Relaxed surfaces of PtMg8Ni15O24 (Cmm2)

Miller indices refer to the conventional cell with roughly a = 5.9 Å, b = 17.1 Å, c = 8.8 Å. A slab's termination, or an adsorbate's site, needn't be the most stable one. Unless it was free, the lattice is the bulk crystal's, which may come from another functional.

A (010) slab (16 Mg, 30 Ni, 48 O and 2 Pt atoms, net moment 4 μB), relaxed in r2SCAN+U with the first 47 atoms held:
96
Lattice="5.9188 0 0 0 8.8253 0 0 0 29.4251" pbc="T T F"
Ni 0 5.889 11.344
Mg 0 0.008 11.46
Mg 2.959 0.009 11.462
O 1.48 1.466 11.46
O 4.439 1.466 11.46
Ni 0 2.928 11.468
Ni 2.959 2.929 11.457
O 1.48 4.357 11.463
O 4.439 4.357 11.463
O 1.48 7.412 11.46
O 4.439 7.412 11.46
Ni 2.959 5.894 11.579
O 0 5.889 13.255
O 0 0.011 13.622
Ni 1.484 1.479 13.606
Ni 4.435 1.479 13.606
O 0 2.943 13.639
O 2.959 2.955 13.643
Mg 1.452 4.43 13.564
Mg 4.467 4.43 13.564
Ni 1.455 7.336 13.557
Ni 4.464 7.336 13.557
O 2.959 8.816 13.637
O 2.959 5.875 13.666
Mg 0 0.023 15.76
Mg 2.959 0.003 15.761
O 1.487 1.462 15.759
O 4.432 1.462 15.759
Ni 0 2.904 15.762
Ni 2.959 2.908 15.762
O 1.464 4.418 15.762
O 4.455 4.418 15.762
Pt 0 5.893 15.761
Ni 2.959 5.884 15.761
O 1.467 7.355 15.76
O 4.451 7.355 15.76
O 0 0.012 17.899
Ni 1.484 1.48 17.915
Ni 4.434 1.48 17.915
O 0 2.944 17.887
O 2.959 2.957 17.883
O 2.959 5.876 17.86
O 2.959 8.819 17.883
Mg 1.452 4.431 17.959
Mg 4.466 4.431 17.959
Ni 1.453 7.337 17.967
Ni 4.465 7.337 17.967
Pt 2.959 5.886 6.94
O 1.474 1.464 7.217
O 4.445 1.464 7.217
Ni 0 2.906 7.245
O 1.489 4.411 7.219
O 4.429 4.411 7.219
Ni 0 5.873 7.241
O 1.483 7.35 7.177
O 4.436 7.35 7.177
Mg 0 0.002 7.283
Mg 2.959 0.008 7.287
Ni 2.959 2.912 7.263
O 2.959 0.008 9.339
Ni 1.474 1.48 9.337
Ni 4.445 1.48 9.337
O 2.959 2.943 9.322
O 0 2.966 9.309
O 0 5.876 9.283
O 0 8.812 9.326
Mg 1.516 4.444 9.358
Mg 4.403 4.444 9.358
Ni 1.513 7.323 9.351
Ni 4.406 7.323 9.351
O 2.959 5.887 9.613
O 0 5.893 18.271
Mg 2.959 0.01 20.037
O 1.477 1.466 20.014
O 4.442 1.466 20.014
Ni 0 2.939 20.05
Mg 0 8.824 20.038
Ni 2.959 2.932 20.058
O 1.505 4.391 20.059
O 4.414 4.391 20.059
Ni 2.959 5.896 20.061
O 1.503 7.387 20.066
O 4.416 7.387 20.066
Ni 0 5.894 20.184
O 0 0.007 22.123
O 2.959 0.016 22.132
Ni 1.479 1.474 22.107
Ni 4.439 1.474 22.107
O 0 2.939 22.149
Mg 1.486 4.407 22.115
Mg 4.433 4.407 22.115
Ni 1.485 7.364 22.136
Ni 4.434 7.364 22.136
O 2.959 2.934 22.173
O 0 5.882 22.243
O 2.959 5.886 22.167

A (010) slab (16 Mg, 30 Ni, 48 O and 2 Pt atoms, net moment 4 μB), relaxed in r2SCAN+U with the first 47 atoms held:
96
Lattice="5.9188 0 0 0 8.8253 0 0 0 29.4205" pbc="T T F"
O 0 0.011 11.521
Ni 1.484 1.479 11.505
Ni 4.435 1.479 11.505
O 0 2.943 11.538
O 2.959 2.955 11.542
Mg 1.452 4.43 11.464
Mg 4.467 4.43 11.464
Ni 1.455 7.336 11.456
Ni 4.464 7.336 11.456
O 2.959 8.816 11.536
O 2.959 5.875 11.565
Mg 0 0.023 13.66
Mg 2.959 0.003 13.66
O 1.487 1.462 13.658
O 4.432 1.462 13.658
Ni 0 2.904 13.661
Ni 2.959 2.908 13.661
O 1.464 4.418 13.661
O 4.455 4.418 13.661
Pt 0 5.893 13.66
Ni 2.959 5.884 13.66
O 1.467 7.355 13.659
O 4.451 7.355 13.659
O 0 0.012 15.798
Ni 1.484 1.48 15.814
Ni 4.434 1.48 15.814
O 0 2.944 15.786
O 2.959 2.957 15.782
O 2.959 5.876 15.759
O 2.959 8.819 15.783
Mg 1.452 4.431 15.859
Mg 4.466 4.431 15.859
Ni 1.453 7.337 15.866
Ni 4.465 7.337 15.866
O 0 5.889 16.167
Ni 2.959 5.891 17.842
Mg 0 0.012 17.96
Mg 2.959 0.011 17.958
O 1.48 1.468 17.958
O 4.439 1.468 17.958
Ni 0 2.932 17.956
Ni 2.959 2.931 17.967
O 1.48 4.36 17.961
O 4.439 4.36 17.961
O 1.48 7.415 17.959
O 4.439 7.415 17.959
Ni 0 5.896 18.077
O 0 5.878 7.178
O 0 0.004 7.292
O 2.959 0.012 7.281
Ni 1.479 1.469 7.307
Ni 4.439 1.469 7.307
O 0 2.935 7.275
O 2.959 2.931 7.25
Mg 1.486 4.403 7.308
Mg 4.433 4.403 7.308
O 2.959 5.883 7.256
Ni 1.486 7.362 7.278
Ni 4.433 7.362 7.278
Ni 0 5.888 9.237
O 1.502 7.382 9.349
O 4.417 7.382 9.349
Mg 2.959 0.006 9.378
O 1.477 1.464 9.401
O 4.442 1.464 9.401
Ni 0 2.936 9.375
Ni 2.959 2.93 9.367
O 1.505 4.388 9.364
O 4.414 4.388 9.364
Ni 2.959 5.893 9.364
Mg 0 8.821 9.378
O 0 5.894 11.152
O 2.959 5.89 19.808
O 2.959 0.013 20.08
Ni 1.473 1.484 20.079
Ni 4.445 1.484 20.079
O 2.959 2.945 20.105
O 0 2.969 20.118
Mg 1.517 4.448 20.068
Mg 4.402 4.448 20.068
O 0 5.881 20.143
Ni 1.513 7.326 20.07
Ni 4.406 7.326 20.07
O 0 8.815 20.092
Mg 0 0.008 22.136
Mg 2.959 0.016 22.132
O 1.473 1.469 22.203
O 4.446 1.469 22.203
Ni 0 2.914 22.181
Ni 2.959 2.918 22.164
O 1.491 4.417 22.205
O 4.428 4.417 22.205
Ni 0 5.876 22.183
O 1.483 7.355 22.241
O 4.436 7.355 22.241
Pt 2.959 5.893 22.48
